Relaxed crystal structures

Ca3Sc4O9 (C2/m), relaxed in HSE06:
{"group": "C2/m", "cell": {"a": 10.535, "b": 3.117, "c": 12.091, "beta": 102.14}, "sites": [["Ca", "2a", 0, 0, 0], ["Ca", "4i", 0.5572, 0, 0.2857], ["Sc", "4i", 0.7682, 0, 0.1294], ["Sc", "4i", 0.8499, 0, 0.4365], ["O", "4i", 0.8968, 0, 0.2811], ["O", "4i", 0.3619, 0, 0.0551], ["O", "4i", 0.1487, 0, 0.1646], ["O", "4i", 0.213, 0, 0.4059], ["O", "2d", 0, 0.5, 0.5]]}

Be3Al4O9 (P1), relaxed in HSE06:
{"group": "P1", "cell": {"a": 5.415, "b": 21.37, "c": 4.473, "alpha": 90.19, "beta": 89.99, "gamma": 93.78}, "sites": [["Be", "1a", 0.26, 0.0411, 0.434], ["Be", "1a", 0.7389, 0.9598, 0.5671], ["Be", "1a", 0.7966, 0.1818, 0.9354], ["Be", "1a", 0.2025, 0.8199, 0.0646], ["Be", "1a", 0.3164, 0.2584, 0.0626], ["Be", "1a", 0.6823, 0.742, 0.9396], ["Be", "1a", 0.8573, 0.4043, 0.605], ["Be", "1a", 0.6431, 0.5947, 0.1009], ["Be", "1a", 0.3795, 0.4822, 0.3548], ["Be", "1a", 0.8629, 0.4781, 0.3019], ["Be", "1a", 0.123, 0.5229, 0.8529], ["Be", "1a", 0.6422, 0.52, 0.8039], ["Al", "1a", -0.0006, 0.0005, 0.0006], ["Al", "1a", 0.4995, 0.0005, 0.0006], ["Al", "1a", 0.2805, 0.1202, 0.9971], ["Al", "1a", 0.7182, 0.8807, 0.0037], ["Al", "1a", 0.7755, 0.1007, 0.4982], ["Al", "1a", 0.2234, 0.9002, 0.5029], ["Al", "1a", 0.0539, 0.2204, 0.505], ["Al", "1a", 0.5592, 0.2203, 0.5049], ["Al", "1a", 0.9428, 0.7805, 0.4961], ["Al", "1a", 0.4416, 0.7805, 0.4962], ["Al", "1a", 0.3371, 0.3357, 0.4745], ["Al", "1a", 0.6615, 0.6616, 0.5333], ["Al", "1a", 0.8348, 0.3297, 0.0361], ["Al", "1a", 0.1648, 0.6765, 0.9717], ["Al", "1a", 0.3573, 0.4122, 0.9006], ["Al", "1a", 0.1406, 0.5917, 0.3952], ["O", "1a", 0.2598, 0.0402, 0.7874], ["O", "1a", 0.7391, 0.9606, 0.2136], ["O", "1a", 0.7571, 0.0297, 0.7419], ["O", "1a", 0.2418, 0.9711, 0.2591], ["O", "1a", 0.0334, 0.0722, 0.258], ["O", "1a", 0.9654, 0.9285, 0.743], ["O", "1a", 0.5028, 0.0722, 0.2581], ["O", "1a", 0.496, 0.9286, 0.743], ["O", "1a", 0.3169, 0.2595, 0.7116], ["O", "1a", 0.682, 0.7416, 0.2899], ["O", "1a", 0.7963, 0.1808, 0.289], ["O", "1a", 0.2025, 0.8199, 0.711], ["O", "1a", 0.8146, 0.2514, 0.7631], ["O", "1a", 0.1842, 0.7493, 0.2371], ["O", "1a", 0.2988, 0.1909, 0.2422], ["O", "1a", 0.6997, 0.8099, 0.7596], ["O", "1a", 0.0918, 0.292, 0.2424], ["O", "1a", 0.9089, 0.7094, 0.7581], ["O", "1a", 0.5586, 0.2919, 0.2422], ["O", "1a", 0.439, 0.7091, 0.7585], ["O", "1a", 0.5539, 0.1488, 0.759], ["O", "1a", 0.4445, 0.852, 0.2418], ["O", "1a", 0.0221, 0.1489, 0.759], ["O", "1a", 0.9771, 0.852, 0.2417], ["O", "1a", 0.5996, 0.369, 0.7529], ["O", "1a", 0.0921, 0.3687, 0.7536], ["O", "1a", 0.3568, 0.4103, 0.28], ["O", "1a", 0.8532, 0.4042, 0.2575], ["O", "1a", 0.3686, 0.4868, 0.7201], ["O", "1a", 0.8752, 0.4829, 0.687], ["O", "1a", 0.4115, 0.6321, 0.2535], ["O", "1a", 0.8959, 0.6328, 0.2516], ["O", "1a", 0.1443, 0.5959, 0.7779], ["O", "1a", 0.6481, 0.5924, 0.7572], ["O", "1a", 0.1312, 0.516, 0.2183], ["O", "1a", 0.6298, 0.5173, 0.1882]]}

Mg3Al4O9 (P-1), relaxed in HSE06:
{"group": "P-1", "cell": {"a": 5.754, "b": 8.132, "c": 13.019, "alpha": 99.04, "beta": 83.64, "gamma": 89.89}, "sites": [["Mg", "2i", 0.2497, 0.3711, 0.0001], ["Mg", "2i", 0.1914, 0.186, 0.2262], ["Mg", "2i", 0.6952, 0.9277, 0.2243], ["Mg", "2i", 0.3905, 0.1118, 0.4445], ["Mg", "2i", 0.8842, 0.6105, 0.4484], ["Mg", "2i", 0.3894, 0.6089, 0.4392], ["Al", "1a", 0, 0, 0], ["Al", "1d", 0.5, 0, 0], ["Al", "2i", 0.7223, 0.2763, 0.1109], ["Al", "2i", 0.2218, 0.7799, 0.1113], ["Al", "2i", 0.9447, 0.5548, 0.2199], ["Al", "2i", 0.445, 0.5545, 0.2185], ["Al", "2i", 0.6658, 0.328, 0.3331], ["Al", "2i", 0.1653, 0.8377, 0.3326], ["Al", "2i", 0.8909, 0.1123, 0.4396], ["O", "2i", 0.9714, 0.2355, -0.0003], ["O", "2i", 0.5285, 0.2355, -0.0004], ["O", "2i", 0.2197, 0.5435, 0.1229], ["O", "2i", 0.7184, 0.5187, 0.1229], ["O", "2i", 0.2248, 0.0128, 0.1002], ["O", "2i", 0.725, 0.0377, 0.0995], ["O", "2i", 0.9169, 0.323, 0.2203], ["O", "2i", 0.4722, 0.3215, 0.221], ["O", "2i", 0.4169, 0.7896, 0.2221], ["O", "2i", 0.9712, 0.7874, 0.221], ["O", "2i", 0.1497, 0.0638, 0.3422], ["O", "2i", 0.6794, 0.1048, 0.3421], ["O", "2i", 0.1663, 0.599, 0.3258], ["O", "2i", 0.67, 0.565, 0.3262], ["O", "2i", 0.8777, 0.3547, 0.4431], ["O", "2i", 0.4088, 0.3601, 0.4428], ["O", "2i", 0.912, 0.865, 0.4479], ["O", "2i", 0.3551, 0.8632, 0.4484]]}

Zn3Al4O9 (P-1), relaxed in HSE06:
{"group": "P-1", "cell": {"a": 5.78, "b": 8.155, "c": 13.092, "alpha": 98.97, "beta": 83.78, "gamma": 89.84}, "sites": [["Zn", "2i", 0.2495, 0.3707, 0], ["Zn", "2i", 0.1939, 0.1846, 0.2239], ["Zn", "2i", 0.6961, 0.9271, 0.2221], ["Zn", "2i", 0.3936, 0.1099, 0.4412], ["Zn", "2i", 0.8804, 0.6117, 0.4509], ["Zn", "2i", 0.389, 0.6095, 0.439], ["Al", "1a", 0, 0, 0], ["Al", "1d", 0.5, 0, 0], ["Al", "2i", 0.723, 0.2765, 0.11], ["Al", "2i", 0.2225, 0.7795, 0.1109], ["Al", "2i", 0.9464, 0.5543, 0.2188], ["Al", "2i", 0.446, 0.5543, 0.2178], ["Al", "2i", 0.6708, 0.3274, 0.3303], ["Al", "2i", 0.1649, 0.8363, 0.3311], ["Al", "2i", 0.8923, 0.1104, 0.4393], ["O", "2i", 0.9703, 0.2348, -0.0004], ["O", "2i", 0.5296, 0.2348, -0.0005], ["O", "2i", 0.2207, 0.5446, 0.1226], ["O", "2i", 0.7188, 0.5175, 0.1228], ["O", "2i", 0.2258, 0.0109, 0.0987], ["O", "2i", 0.7257, 0.0385, 0.0981], ["O", "2i", 0.9181, 0.3223, 0.2185], ["O", "2i", 0.4751, 0.321, 0.2199], ["O", "2i", 0.4166, 0.7894, 0.2215], ["O", "2i", 0.973, 0.7869, 0.2197], ["O", "2i", 0.1473, 0.0627, 0.3405], ["O", "2i", 0.6847, 0.1043, 0.3405], ["O", "2i", 0.168, 0.599, 0.322], ["O", "2i", 0.6742, 0.5625, 0.3226], ["O", "2i", 0.8812, 0.351, 0.4393], ["O", "2i", 0.4134, 0.3597, 0.4388], ["O", "2i", 0.9154, 0.8671, 0.4469], ["O", "2i", 0.3489, 0.8625, 0.4479]]}

Mg3Al4O9 (P-1), relaxed in HSE06:
{"group": "P-1", "cell": {"a": 5.721, "b": 5.776, "c": 18.242, "alpha": 94.2, "beta": 85.47, "gamma": 90.01}, "sites": [["Mg", "2i", 0.486, 0.2627, 0.0563], ["Mg", "2i", 0.9596, 0.2885, 0.1639], ["Mg", "2i", 0.9289, 0.8129, 0.2782], ["Mg", "2i", 0.8882, 0.6133, 0.4405], ["Mg", "2i", 0.3921, 0.0977, 0.4366], ["Mg", "2i", 0.3961, 0.6237, 0.4355], ["Al", "1a", 0, 0, 0], ["Al", "1c", 0, 0.5, 0], ["Al", "2i", 0.2224, 0.7756, 0.1105], ["Al", "2i", 0.7217, 0.7757, 0.1104], ["Al", "2i", 0.4439, 0.0468, 0.222], ["Al", "2i", 0.4441, 0.5549, 0.2219], ["Al", "2i", 0.166, 0.327, 0.3272], ["Al", "2i", 0.6719, 0.3261, 0.3263], ["Al", "2i", 0.8864, 0.099, 0.4414], ["O", "2i", 0.2234, 0.2489, 0.9948], ["O", "2i", 0.7794, 0.2489, 0.9948], ["O", "2i", 0.4705, -0.0032, 0.1163], ["O", "2i", 0.4704, 0.5559, 0.1166], ["O", "2i", 0.9736, 0.995, 0.1047], ["O", "2i", 0.9736, 0.5538, 0.1047], ["O", "2i", 0.2229, 0.2999, 0.2251], ["O", "2i", 0.6648, 0.2995, 0.2247], ["O", "2i", 0.2225, 0.7998, 0.2159], ["O", "2i", 0.6683, 0.7998, 0.2157], ["O", "2i", 0.9163, 0.1072, 0.3396], ["O", "2i", 0.9169, 0.5365, 0.3317], ["O", "2i", 0.4188, 0.1106, 0.3271], ["O", "2i", 0.419, 0.5434, 0.3274], ["O", "2i", 0.1339, 0.3498, 0.4389], ["O", "2i", 0.647, 0.3494, 0.4413], ["O", "2i", 0.1269, 0.8675, 0.4534], ["O", "2i", 0.6516, 0.8706, 0.4476]]}
